Relaxed structures from a DFT study of an O vacancy in amorphous In2O3

They can include metastable forms and reference structures, such as a clean host or a free molecule. Learned potentials proposed many of the starting structures, and made any amorphous part.

A periodic cell (In72O107, charge +2), relaxed in r2SCAN:
179
Lattice="13.4489 0 0 0 13.4489 0 0 0 13.4489" pbc="T T T"
O 8.95 3.826 0.129
In 5.087 0.5 0.242
In 2.172 12.501 0.211
In 2.363 7.703 0.299
In 4.993 10.245 0.27
O 4.004 6.461 0.441
In 13.237 10.431 0.445
O 9.805 0.567 0.518
O 12.27 1.839 0.858
In 10.647 8.327 0.887
O 3.222 0.686 1.045
In 8.068 12.36 1.013
O 6.917 0.677 1.051
O 7.053 7.534 1.125
In 11.804 13.302 1.109
In 10.217 2.614 1.231
In 7.955 5.464 1.194
O 3.535 11.386 1.211
O 1.342 9.237 1.323
O 6.883 10.624 1.29
In 2.033 2.309 1.431
O 1.021 6.418 1.41
O 0.39 12.394 1.385
In 12.666 5.095 1.578
O 3.496 3.841 1.709
O 4.237 8.854 1.668
O 12.162 9.555 2.048
O 11.626 6.819 2.078
O 0.654 3.696 2.188
In 5.068 7.037 2.165
O 6.134 5.085 2.465
In 7.546 9.094 2.577
O 11.326 3.748 2.746
In 2.828 10.036 2.723
In 0.02 7.902 2.793
O 9.601 8.721 2.77
O 8.848 2.731 2.856
In 2.006 5.185 2.942
O 8.433 12.794 2.997
In 7.515 1.242 3.07
O 8.867 5.646 3.172
O 11.951 0.288 3.279
O 1.296 1.322 3.257
In 12.788 2.332 3.266
In 4.78 3.707 3.387
In 0.571 12.802 3.523
O 5.602 1.868 3.621
O 3.55 6.423 3.581
In 11.142 10.059 3.713
O 6.407 7.655 3.82
O 0.249 5.967 3.872
In 10.424 6.927 3.874
O 2.14 11.589 4.034
O 1.412 8.821 4.064
In 7.032 5.737 4.331
O 2.895 3.684 4.413
In 9.835 3.836 4.359
O 12.774 11.298 4.446
O 3.944 9.666 4.523
O 7.39 10.055 4.477
O 11.968 8.296 4.575
In 7.673 12.133 4.843
O 5.567 12.526 4.817
O 9.935 11.185 4.906
In 2.903 7.726 5.148
O 13.357 3.104 5.192
In 11.458 12.789 5.242
O 7.697 0.831 5.333
In 1.813 1.993 5.259
O 5.512 4.486 5.279
O 11.004 5.418 5.377
In 5.726 9.082 5.391
In 3.712 11.805 5.439
In 5.495 1.012 5.523
O 10.481 2.203 5.574
In 0.844 10.184 5.59
O 0.132 0.27 5.66
O 8.21 4.636 5.7
O 9.561 7.735 5.735
In 13.28 5.304 5.767
O 3.359 0.6 6.026
In 8.829 9.665 6.119
In 3.523 4.697 6.221
O 4.709 7.407 6.235
O 1.952 6.04 6.269
In 11.573 8.225 6.67
O 2.061 8.764 6.85
O 2.04 11.433 6.847
In 9.083 1.271 6.936
In 12.106 2.441 6.874
O 12.74 9.906 6.949
O 4.787 10.679 6.912
O 7.92 11.444 6.881
In 9.339 5.921 6.991
O 10.549 13.06 7.03
O 2.397 3.011 7.079
In 6.599 4.03 7.147
O 7.124 8.753 7.099
O 5.523 2.08 7.335
O 13 6.849 7.45
In 0.957 13.118 7.495
O 12.966 4.242 7.646
O 4.786 5.017 7.858
O 10.195 10.01 7.886
In 5.723 7.245 8.001
O 8.015 2.829 8.14
O 7.421 5.915 8.06
In 3.621 1.55 8.155
In 1.553 7.193 8.154
In 3.239 9.97 8.157
In 6.484 10.587 8.179
O 0.013 1.522 8.264
O 10.236 4.564 8.298
O 10.444 7.299 8.295
O 10.726 1.809 8.42
O 8.148 0.212 8.539
In 9.341 11.979 8.482
In 1.069 3.397 8.801
In 11.867 5.643 8.859
In 12.247 10.358 8.884
O 2.391 0.061 8.98
O 5.255 9.088 9.039
O 13.133 12.24 9.066
In 6.719 1.508 9.291
O 1.966 5.458 9.289
In 9.339 8.69 9.436
O 2.826 8.274 9.53
In 9.598 3.069 9.615
In 11.926 0.632 9.669
O 2.926 2.895 9.701
O 5.914 11.925 9.663
In 4.181 4.689 9.827
O 0.154 8.982 9.78
O 8.22 10.485 9.75
O 4.823 1.078 9.958
O 2.744 11.063 9.97
O 5.345 6.519 10.126
O 6.165 3.809 10.229
In 7.314 5.653 10.177
O 10.441 12.58 10.388
O 11.015 9.536 10.484
In 4.164 12.598 10.455
In 1.147 12.663 10.625
O 0.055 3.865 10.653
O 8.177 7.497 10.713
O 11.624 6.177 10.85
In 4.69 8.329 10.868
O 8.848 4.485 10.963
In 1.813 9.443 11.028
O 7.971 1.684 11.073
O 10.87 2.093 11.201
In 12.493 7.978 11.238
O 13.237 0.644 11.295
In 1.347 5.333 11.337
In 6.949 11.243 11.313
In 3.146 2.179 11.636
O 2.767 0.034 11.819
In 9.537 0.548 11.842
O 3.275 4.571 11.755
O 1.108 7.301 11.942
In 10.31 10.895 11.932
In 7.183 3.253 12.147
O 6.202 9.376 12.084
O 1.046 11.136 12.23
In 12.874 2.535 12.269
In 10.313 5.169 12.284
O 3.428 9.057 12.351
O 8.515 12.138 12.384
O 5.31 12.18 12.452
O 5.015 2.443 12.748
In 7.86 8.109 12.701
O 1.499 2.613 12.882
O 6.546 5.021 13.008
O 12.186 8.824 13.005
O 11.945 4.323 13.221
O 9.312 9.513 13.159
In 4.538 4.544 13.441
O 9.423 6.676 13.44
O 11.54 11.652 13.393

A periodic cell (In72O107, charge +2), relaxed in HSE06:
179
Lattice="13.4489 0 0 0 13.4489 0 0 0 13.4489" pbc="T T T"
In 4.51 4.529 -0.001
O 8.974 3.84 0.139
In 5.073 0.515 0.212
In 2.176 12.496 0.206
In 2.339 7.678 0.284
In 5.008 10.239 0.273
O 9.797 0.558 0.509
O 3.967 6.437 0.478
In 13.251 10.422 0.457
O 12.231 1.837 0.83
In 10.666 8.311 0.89
O 3.216 0.675 1.035
In 8.031 12.371 1.013
O 6.876 0.668 1.073
O 7.068 7.527 1.112
In 11.81 13.305 1.108
In 10.199 2.594 1.242
In 7.957 5.468 1.196
O 3.526 11.358 1.181
O 1.361 9.221 1.317
O 6.903 10.608 1.278
O 1.007 6.409 1.434
O 0.397 12.391 1.388
In 2.04 2.298 1.459
In 12.666 5.076 1.573
O 3.501 3.82 1.728
O 4.28 8.864 1.677
O 11.634 6.799 2.091
O 12.181 9.532 2.056
O 0.652 3.689 2.206
In 5.061 7.034 2.165
O 6.13 5.097 2.487
In 7.555 9.085 2.572
O 11.33 3.722 2.745
In 2.842 10.026 2.713
In 0.029 7.881 2.809
O 9.607 8.708 2.758
O 8.858 2.703 2.872
In 2 5.182 2.956
O 8.384 12.788 2.998
In 7.503 1.24 3.079
O 8.867 5.644 3.171
O 11.967 0.283 3.278
O 1.292 1.32 3.276
In 12.791 2.328 3.29
In 4.781 3.723 3.405
In 0.582 12.794 3.526
O 3.535 6.431 3.572
O 5.619 1.9 3.651
In 11.159 10.035 3.711
O 6.415 7.656 3.808
O 0.269 5.964 3.906
In 10.424 6.925 3.874
O 2.157 11.588 4.011
O 1.413 8.821 4.066
In 7.03 5.746 4.325
O 2.903 3.686 4.43
In 9.831 3.846 4.353
O 12.788 11.282 4.444
O 3.946 9.662 4.52
O 7.388 10.055 4.467
O 11.968 8.283 4.579
In 7.641 12.129 4.844
O 5.547 12.533 4.837
O 9.959 11.153 4.895
In 2.908 7.726 5.142
O 13.357 3.091 5.212
In 11.479 12.75 5.247
O 7.688 0.815 5.339
In 1.819 1.997 5.268
O 5.509 4.513 5.286
O 10.998 5.426 5.371
In 5.727 9.077 5.373
In 3.7 11.798 5.437
In 5.488 1.014 5.525
O 10.463 2.26 5.607
In 0.842 10.17 5.595
O 0.127 0.239 5.663
O 8.205 4.665 5.696
O 9.573 7.752 5.738
In 13.283 5.299 5.781
O 3.354 0.612 6.026
In 8.827 9.672 6.114
In 3.526 4.685 6.239
O 4.71 7.418 6.228
O 1.971 6.035 6.274
In 11.58 8.225 6.667
O 2.066 8.759 6.842
O 2.023 11.433 6.833
In 9.083 1.269 6.921
In 12.091 2.463 6.89
O 4.767 10.684 6.919
O 7.91 11.434 6.872
In 9.339 5.935 6.981
O 12.747 9.888 6.967
O 10.524 13.063 6.994
O 2.397 3.008 7.091
In 6.598 4.036 7.136
O 7.111 8.762 7.071
O 5.519 2.102 7.308
O 13.009 6.857 7.456
In 0.944 13.119 7.497
O 12.963 4.255 7.66
O 4.79 5.01 7.867
O 10.199 10.035 7.897
O 7.419 5.927 8.046
In 5.721 7.246 7.983
O 8.009 2.836 8.143
In 1.579 7.178 8.132
In 3.227 9.975 8.148
In 3.625 1.547 8.15
In 6.472 10.575 8.168
O 13.444 1.534 8.254
O 10.228 4.597 8.309
O 10.439 7.323 8.284
O 10.718 1.81 8.421
O 8.155 0.214 8.521
In 9.332 11.981 8.469
In 1.073 3.387 8.803
In 11.857 5.677 8.846
In 12.25 10.365 8.894
O 2.362 0.081 8.967
O 5.253 9.066 9.019
O 13.124 12.248 9.07
In 6.739 1.503 9.272
O 1.972 5.455 9.275
In 9.357 8.715 9.449
O 2.805 8.295 9.513
In 9.603 3.086 9.6
In 11.915 0.642 9.675
O 2.943 2.889 9.712
O 8.212 10.486 9.734
O 5.895 11.865 9.678
In 4.205 4.679 9.84
O 0.144 9.036 9.841
O 4.853 1.035 9.87
O 2.753 11.081 9.958
In 7.334 5.677 10.147
O 5.354 6.526 10.121
O 6.184 3.849 10.243
O 10.426 12.598 10.397
O 11.012 9.56 10.497
In 4.175 12.603 10.458
In 1.148 12.683 10.618
O 0.105 3.84 10.668
O 8.193 7.507 10.715
O 11.639 6.192 10.836
In 4.694 8.334 10.847
O 8.855 4.496 10.961
In 1.831 9.474 11.024
O 7.944 1.682 11.088
O 10.851 2.094 11.187
O 13.241 0.666 11.273
In 1.355 5.343 11.305
In 12.501 7.986 11.254
In 6.955 11.232 11.312
In 3.083 2.194 11.655
O 2.773 0.041 11.804
In 9.521 0.555 11.839
O 3.267 4.583 11.752
O 1.099 7.278 11.945
In 10.319 10.912 11.952
In 7.195 3.281 12.123
O 6.204 9.374 12.083
O 1.059 11.155 12.234
In 12.872 2.539 12.273
In 10.322 5.172 12.287
O 3.426 9.019 12.33
O 8.507 12.13 12.391
O 5.318 12.191 12.45
O 4.956 2.432 12.718
In 7.879 8.123 12.702
O 1.479 2.589 12.925
O 12.202 8.819 13.019
O 6.523 4.959 13.075
O 9.345 9.497 13.149
O 11.971 4.35 13.199
O 9.433 6.672 13.435
O 11.56 11.65 13.405

A periodic cell (In72O107, charge +2), relaxed in r2SCAN:
179
Lattice="13.4489 0 0 0 13.4489 0 0 0 13.4489" pbc="T T T"
O 9.464 6.689 0.018
O 9.071 3.895 0.206
In 2.461 7.691 0.316
In 5.081 10.14 0.309
In 2.263 12.483 0.284
O 6.744 1.698 0.405
In 13.268 10.434 0.411
O 9.665 0.6 0.521
O 3.931 6.297 0.635
In 10.696 8.29 0.901
O 12.168 1.676 0.969
O 3.437 0.595 1.093
In 8.508 11.813 1.103
In 7.948 5.446 1.225
O 7.049 7.447 1.157
O 3.607 11.269 1.184
In 11.585 13.106 1.215
In 10.232 2.558 1.282
O 1.388 9.194 1.305
O 6.934 10.427 1.339
O 1.03 6.368 1.36
O 0.438 12.331 1.375
In 2.195 2.171 1.595
In 12.719 5.029 1.64
O 3.56 3.773 1.735
O 4.26 8.758 1.701
O 10.372 11.562 1.94
O 12.243 9.439 1.972
O 11.637 6.752 2.078
O 0.721 3.611 2.24
In 5.087 6.945 2.239
In 7.302 1.389 2.428
O 6.204 5.064 2.58
In 7.517 8.956 2.687
In 2.846 9.988 2.72
O 7.73 12.877 2.722
O 11.36 3.712 2.769
In 0.024 7.87 2.77
O 9.571 8.653 2.76
O 8.838 2.639 2.865
In 2.063 5.164 2.871
O 8.888 5.609 3.214
In 12.815 2.261 3.26
O 11.991 0.283 3.378
O 1.366 1.216 3.36
In 4.826 3.726 3.433
In 11.012 10.219 3.456
In 0.512 12.741 3.453
O 5.653 1.882 3.598
O 3.559 6.385 3.655
O 0.305 5.957 3.856
In 10.416 6.955 3.878
O 6.398 7.596 3.945
O 1.408 8.792 4.043
O 2.104 11.559 4.013
In 9.848 3.81 4.316
O 2.968 3.723 4.443
In 7.105 5.688 4.426
O 12.715 11.282 4.394
O 11.854 8.417 4.506
O 7.33 10.046 4.542
O 3.917 9.673 4.582
In 7.674 12.193 4.722
O 9.817 11.245 4.866
O 5.554 12.491 4.944
In 1.925 2.058 5.247
O 0.012 3.074 5.15
In 2.843 7.697 5.167
In 11.404 12.718 5.3
O 5.555 4.493 5.392
O 10.985 5.419 5.356
In 3.672 11.84 5.423
O 7.735 0.746 5.499
In 5.601 1.017 5.494
O 10.604 2.215 5.509
In 5.671 9.079 5.481
In 0.764 10.197 5.493
In 13.27 5.262 5.726
O 8.269 4.493 5.759
O 9.424 7.715 5.766
O 13.239 0.299 5.93
O 3.374 0.628 6.01
In 8.776 9.702 6.128
In 3.572 4.735 6.279
O 4.637 7.389 6.292
O 1.977 6.047 6.368
In 11.494 8.282 6.579
In 9.224 1.338 6.799
In 12.27 2.255 6.799
O 1.954 8.822 6.805
O 1.944 11.505 6.768
O 12.698 9.952 6.899
O 7.887 11.487 6.876
In 9.445 5.835 6.997
O 4.697 10.688 7.039
O 2.422 3.048 7.1
O 10.353 13.013 7.072
In 6.67 3.897 7.213
O 12.919 6.867 7.2
O 5.547 2.073 7.325
O 6.902 8.802 7.329
O 12.923 4.157 7.566
In 0.911 13.145 7.594
O 10.151 9.982 7.829
In 5.753 7.006 7.927
O 4.802 4.96 8.007
In 3.629 1.517 8.129
O 7.505 5.768 8.062
In 1.386 7.33 8.117
In 3.001 10.128 8.089
O 8.08 2.515 8.191
In 6.456 10.803 8.19
O 10.507 7.284 8.287
O 0.073 1.561 8.39
O 10.761 1.772 8.39
O 10.272 4.602 8.463
In 9.264 11.933 8.553
In 1.06 3.46 8.788
In 12.018 5.68 8.802
In 12.265 10.327 8.834
O 2.401 0.049 9.012
O 13.09 12.211 9.114
O 0.964 5.688 9.301
O 7.36 12.736 9.349
In 6.781 1.326 9.372
O 3.148 8.391 9.386
In 9.344 8.636 9.39
O 0.257 8.868 9.637
In 11.958 0.641 9.719
O 4.876 0.764 9.732
O 2.985 2.945 9.666
In 9.674 3.015 9.674
O 8.147 10.315 9.706
O 5.257 10.655 9.916
O 2.473 11.051 9.923
In 4.416 4.493 10.03
O 5.603 6.803 10.023
In 7.47 5.664 10.227
O 6.357 3.812 10.291
O 10.406 12.605 10.289
O 11.054 9.515 10.381
In 4.071 12.441 10.409
In 4.899 8.622 10.749
O 8.39 7.438 10.821
In 1.036 12.486 10.752
O 0.553 3.52 10.928
O 11.879 6.073 10.9
O 8.137 1.701 10.994
O 8.958 4.445 11.049
In 1.912 9.314 11.031
O 13.434 0.733 11.215
O 10.954 2.002 11.244
In 12.519 8.002 11.178
In 7.012 11.38 11.183
In 1.188 5.451 11.364
In 2.417 2.079 11.492
O 3.248 5.127 11.6
O 2.734 13.383 11.824
In 9.564 0.436 11.88
O 1.103 7.453 11.979
In 10.479 10.774 11.991
O 6.347 9.433 12.133
O 5.389 12.355 12.222
O 4.343 2.57 12.335
In 7.427 3.173 12.34
In 10.415 5.206 12.329
O 3.573 8.993 12.322
O 1.163 10.974 12.276
O 8.614 12.017 12.401
In 12.813 2.401 12.459
In 7.918 8.144 12.768
O 12.031 8.999 12.845
O 11.88 11.909 12.935
O 6.502 4.875 13.078
In 5.006 0.77 13.204
O 1.336 2.305 13.201
O 12.031 4.29 13.242
In 4.415 4.47 13.313
O 9.34 9.563 13.284

A periodic cell (In72O107, charge +2), relaxed in HSE06:
179
Lattice="13.4489 0 0 0 13.4489 0 0 0 13.4489" pbc="T T T"
O 9.476 6.679 0.019
O 9.072 3.895 0.211
In 2.432 7.673 0.311
In 5.111 10.091 0.346
In 2.29 12.46 0.266
O 6.744 1.71 0.422
In 13.289 10.411 0.414
O 9.669 0.591 0.504
O 3.917 6.309 0.636
O 12.148 1.666 0.949
In 10.722 8.274 0.896
O 3.423 0.6 1.06
O 7.061 7.453 1.143
In 8.513 11.851 1.121
In 7.952 5.459 1.224
O 3.634 11.248 1.157
In 11.586 13.101 1.207
In 10.226 2.55 1.278
O 1.42 9.189 1.313
O 6.976 10.428 1.341
O 1.013 6.371 1.396
O 0.472 12.31 1.361
In 2.187 2.172 1.587
In 12.71 5.019 1.627
O 3.551 3.771 1.741
O 4.31 8.771 1.754
O 12.259 9.431 1.982
O 10.367 11.581 1.956
O 11.644 6.74 2.093
O 0.714 3.614 2.247
In 5.079 6.938 2.242
In 7.297 1.406 2.438
O 6.191 5.077 2.589
O 9.582 8.648 2.745
In 7.534 8.951 2.682
In 2.863 9.989 2.724
O 7.718 12.897 2.734
O 11.365 3.692 2.766
In 0.02 7.859 2.8
O 8.855 2.621 2.868
In 2.043 5.167 2.895
O 8.882 5.612 3.21
In 12.819 2.253 3.266
O 12.022 0.274 3.374
O 1.363 1.215 3.359
In 4.814 3.746 3.439
In 11.018 10.215 3.446
In 0.526 12.724 3.424
O 5.666 1.919 3.608
O 3.537 6.399 3.643
O 0.311 5.954 3.896
In 10.409 6.959 3.873
O 6.413 7.598 3.933
O 2.121 11.564 3.996
O 1.407 8.794 4.058
In 9.849 3.816 4.308
In 7.099 5.692 4.415
O 12.73 11.282 4.399
O 2.97 3.735 4.455
O 11.844 8.411 4.506
O 7.335 10.046 4.536
O 3.915 9.678 4.599
In 7.646 12.188 4.728
O 9.832 11.224 4.866
O 5.531 12.5 4.94
In 1.931 2.074 5.237
O 0.008 3.05 5.161
In 2.844 7.698 5.175
O 10.969 5.429 5.348
In 11.407 12.69 5.31
O 5.542 4.529 5.391
In 3.661 11.836 5.431
O 7.716 0.723 5.516
In 5.591 1.018 5.479
O 10.581 2.256 5.538
In 5.675 9.07 5.457
In 0.756 10.188 5.502
O 8.258 4.511 5.746
In 13.255 5.247 5.74
O 9.431 7.732 5.769
O 13.17 0.291 5.989
O 3.354 0.638 5.992
In 8.779 9.711 6.13
In 3.568 4.73 6.299
O 4.64 7.401 6.284
O 1.992 6.052 6.374
In 11.491 8.264 6.573
In 9.211 1.336 6.79
In 12.254 2.243 6.811
O 1.952 8.819 6.819
O 1.917 11.506 6.759
O 12.699 9.912 6.914
O 7.872 11.469 6.88
In 9.431 5.84 6.986
O 2.409 3.051 7.104
O 4.674 10.723 7.067
O 10.309 13.009 7.051
In 6.661 3.901 7.191
O 12.907 6.85 7.21
O 5.511 2.115 7.261
O 6.878 8.807 7.295
O 12.912 4.15 7.573
In 0.885 13.142 7.606
O 10.152 9.994 7.848
In 5.748 7.012 7.914
O 4.798 4.964 8.02
O 7.491 5.764 8.046
In 3.62 1.513 8.097
In 1.379 7.322 8.104
In 2.985 10.139 8.09
O 8.052 2.5 8.191
In 6.45 10.772 8.187
O 10.487 7.289 8.275
O 0.049 1.564 8.408
O 10.738 1.758 8.398
O 10.252 4.605 8.448
In 9.261 11.922 8.549
In 1.05 3.441 8.79
In 11.991 5.677 8.793
In 12.278 10.31 8.842
O 2.388 0.058 8.983
O 13.083 12.197 9.124
O 0.992 5.679 9.28
In 6.806 1.286 9.376
O 3.15 8.425 9.396
In 9.373 8.648 9.415
O 7.398 12.728 9.359
O 4.894 0.741 9.633
In 11.938 0.64 9.729
O 2.981 2.919 9.669
In 9.663 3.022 9.662
O 0.263 8.866 9.66
O 8.139 10.301 9.705
O 5.277 10.674 9.928
O 2.485 11.071 9.925
In 4.423 4.439 10.02
O 5.649 6.885 9.992
In 7.478 5.69 10.203
O 6.366 3.869 10.337
O 10.392 12.609 10.301
O 11.075 9.525 10.402
In 4.075 12.465 10.396
O 8.408 7.44 10.828
In 4.903 8.652 10.752
In 1.033 12.492 10.75
O 0.577 3.529 10.932
O 11.845 6.092 10.868
O 8.113 1.711 11.009
O 8.961 4.455 11.037
In 1.93 9.325 11.029
O 13.395 0.711 11.226
O 10.935 2.003 11.234
In 12.541 7.986 11.186
In 7.016 11.387 11.181
In 1.256 5.448 11.32
In 2.422 2.084 11.509
O 3.292 5.115 11.584
O 2.718 13.387 11.803
In 9.543 0.442 11.872
O 1.13 7.422 11.966
In 10.477 10.793 11.99
O 6.351 9.447 12.153
O 5.415 12.45 12.154
O 4.334 2.575 12.345
In 7.434 3.194 12.348
In 10.411 5.205 12.321
O 3.574 8.971 12.326
O 1.167 10.971 12.268
O 8.614 12.01 12.413
In 12.808 2.401 12.45
In 7.94 8.154 12.765
O 12.094 8.938 12.872
O 11.885 11.863 12.971
O 6.494 4.85 13.135
In 5.019 0.791 13.214
O 1.325 2.302 13.199
O 12.022 4.29 13.233
O 9.39 9.531 13.249
In 4.416 4.478 13.325

A periodic cell (In72O107, charge +2), relaxed in r2SCAN:
179
Lattice="13.4489 0 0 0 13.4489 0 0 0 13.4489" pbc="T T T"
O 9.066 3.909 0.187
In 2.467 7.691 0.304
In 5.083 10.122 0.307
In 13.212 10.402 0.343
In 2.247 12.453 0.254
O 6.773 1.696 0.403
O 9.717 0.683 0.54
O 3.935 6.29 0.616
In 10.708 8.305 0.886
O 12.233 1.666 0.975
O 3.407 0.579 1.074
O 7.056 7.448 1.146
In 8.521 11.764 1.118
In 7.957 5.456 1.207
O 3.611 11.266 1.164
In 11.586 13.097 1.164
In 10.297 2.621 1.26
O 1.044 6.37 1.35
O 1.384 9.201 1.279
O 6.936 10.394 1.344
O 0.4 12.319 1.315
In 2.19 2.171 1.582
O 3.578 3.758 1.72
In 12.736 5.051 1.654
O 4.249 8.747 1.692
O 12.235 9.481 1.985
O 10.361 11.626 2.008
O 11.639 6.766 2.087
O 0.737 3.617 2.237
In 5.092 6.937 2.22
In 7.375 1.391 2.411
O 6.212 5.062 2.561
In 0.027 7.893 2.727
In 7.52 8.937 2.701
In 2.835 9.988 2.698
O 7.705 12.861 2.705
O 8.879 2.668 2.845
O 11.388 3.733 2.782
O 9.573 8.666 2.75
In 2.078 5.166 2.861
In 12.824 2.253 3.247
O 8.892 5.626 3.207
O 1.365 1.201 3.341
O 11.995 0.284 3.371
In 4.847 3.703 3.411
In 0.493 12.725 3.393
In 11.003 10.232 3.468
O 5.693 1.867 3.568
O 3.57 6.385 3.647
O 0.311 5.966 3.835
In 10.42 6.969 3.87
O 6.39 7.595 3.945
O 1.404 8.796 4.026
O 2.098 11.572 3.969
In 9.861 3.822 4.317
O 2.983 3.706 4.419
In 7.107 5.684 4.41
O 12.712 11.297 4.4
O 11.849 8.431 4.514
O 3.912 9.688 4.564
O 7.341 10.043 4.562
In 7.706 12.194 4.706
O 9.813 11.248 4.895
O 5.582 12.473 5
O 0.02 3.081 5.136
In 2.849 7.706 5.146
In 1.922 2.051 5.222
In 11.402 12.741 5.291
O 5.561 4.485 5.369
O 10.989 5.439 5.355
In 3.643 11.874 5.382
O 7.764 0.747 5.478
In 5.63 1.02 5.47
O 10.613 2.22 5.503
In 5.666 9.106 5.469
In 0.736 10.187 5.474
In 13.277 5.264 5.704
O 8.272 4.5 5.754
O 9.411 7.726 5.779
O 13.221 0.335 5.939
O 3.384 0.625 5.973
In 8.762 9.705 6.176
In 3.577 4.719 6.251
O 1.996 6.047 6.335
O 4.649 7.434 6.287
In 11.496 8.262 6.577
O 1.896 11.51 6.738
In 9.24 1.339 6.796
In 12.278 2.261 6.794
O 1.937 8.817 6.784
O 12.665 9.953 6.892
O 7.92 11.521 6.899
In 9.436 5.852 6.99
O 4.618 10.754 7.013
O 2.427 3.034 7.078
O 10.37 13.017 7.086
In 6.67 3.913 7.206
O 12.937 6.858 7.194
O 5.551 2.08 7.299
O 6.864 8.917 7.399
O 12.939 4.158 7.553
In 0.884 13.151 7.586
In 5.747 7.054 7.932
O 10.109 9.98 7.882
O 4.803 4.987 7.973
O 7.495 5.804 8.042
In 3.632 1.496 8.095
In 1.413 7.307 8.097
In 2.952 10.138 8.063
In 6.352 10.997 8.086
O 8.08 2.513 8.176
O 10.534 7.285 8.293
O 0.07 1.567 8.408
O 10.766 1.792 8.385
O 10.262 4.609 8.438
In 9.306 11.937 8.588
In 1.085 3.452 8.771
In 12.023 5.663 8.782
In 12.357 10.289 8.849
O 2.387 0.046 8.989
O 13.089 12.21 9.116
In 6.788 1.321 9.349
O 1.052 5.656 9.274
O 7.351 12.679 9.32
O 3.222 8.416 9.352
In 9.443 8.646 9.462
O 3.024 2.928 9.641
O 0.353 8.82 9.601
O 4.897 0.703 9.655
In 11.959 0.683 9.736
In 9.671 3.034 9.663
O 5.361 10.663 9.9
O 2.512 11.057 9.918
In 4.433 4.511 9.989
O 5.595 6.788 10.023
O 6.368 3.816 10.244
In 7.473 5.678 10.21
O 8.639 10.45 10.201
O 10.395 12.715 10.313
O 11.222 9.475 10.415
In 4.084 12.432 10.426
In 4.942 8.637 10.729
In 1.045 12.506 10.729
O 8.363 7.471 10.798
O 0.56 3.505 10.899
O 11.929 6.028 10.878
O 8.124 1.716 10.97
O 8.96 4.469 11.033
In 1.961 9.311 11.017
O 10.954 2.071 11.248
In 12.604 7.956 11.171
In 7.024 11.401 11.21
O 13.382 0.693 11.273
In 1.226 5.42 11.341
In 2.49 2.107 11.492
O 3.269 5.048 11.591
In 10.282 10.872 11.79
O 2.724 13.395 11.805
In 9.562 0.52 11.921
O 1.205 7.42 11.931
O 6.363 9.444 12.133
O 1.152 10.968 12.241
O 5.371 12.354 12.223
O 4.418 2.539 12.332
In 7.414 3.182 12.325
In 10.426 5.21 12.318
O 3.611 9.006 12.308
In 12.843 2.415 12.46
O 8.534 12.158 12.48
In 7.949 8.18 12.769
O 12.205 8.731 12.949
O 11.757 11.793 12.916
O 6.504 4.888 13.054
O 1.384 2.395 13.171
In 5.031 0.75 13.255
O 11.993 4.263 13.287
In 4.432 4.455 13.307
O 9.384 9.606 13.255
O 9.468 6.704 13.444
